Relaxed structures from a DFT study of a free-standing (11-20) film of 10 cation layers cut from wurtzite (P63mc) GaN; at +2% biaxial strain, bare

They can include metastable forms, forms that only their symmetry keeps from distorting, and reference structures, such as a clean host or a free molecule. Many lattices were held, and may come from another functional. Learned potentials proposed many of the starting structures, and made any amorphous part.

A bulk crystal (GaN), relaxed in r2SCAN+rVV10 with the lattice of the film's plane held:
{"group": "Cmc2_1", "cell": {"a": 3.148, "b": 5.626, "c": 5.292}, "sites": [["Ga", "4a", 0, 0.3341, 0.0028], ["N", "4a", 0, 0.3362, 0.3772]]}

A film (20 Ga and 20 N atoms), relaxed in r2SCAN+rVV10:
40
Lattice="5.2921 0 0 0 5.6263 0 0 0 28.1" pbc="T T F"
N 1.94 1.868 6.986
N 4.586 3.701 6.986
Ga 0.118 2.047 7.194
Ga 2.764 3.522 7.194
Ga 2.635 0.888 8.487
N 4.613 0.89 8.525
N 1.967 4.68 8.524
Ga 5.281 4.681 8.487
N 1.98 1.853 10.114
Ga 5.288 1.857 10.132
Ga 2.642 3.713 10.132
N 4.626 3.717 10.114
Ga 2.639 0.906 11.685
N 4.621 0.893 11.691
N 1.975 4.677 11.691
Ga 5.285 4.665 11.685
N 1.977 1.863 13.264
Ga 5.288 1.854 13.265
Ga 2.642 3.717 13.265
N 4.623 3.708 13.264
Ga 2.642 0.904 14.835
N 4.623 0.895 14.836
N 1.977 4.676 14.836
Ga 5.288 4.667 14.835
N 1.975 1.864 16.409
Ga 5.285 1.852 16.415
Ga 2.639 3.719 16.415
N 4.621 3.707 16.409
Ga 2.641 0.9 17.968
N 4.625 0.904 17.986
N 1.979 4.667 17.986
Ga 5.287 4.671 17.968
N 1.966 1.867 19.576
Ga 5.28 1.869 19.613
Ga 2.634 3.701 19.613
N 4.612 3.703 19.576
Ga 2.763 0.71 20.906
Ga 0.117 4.861 20.906
N 4.585 0.889 21.114
N 1.939 4.682 21.114
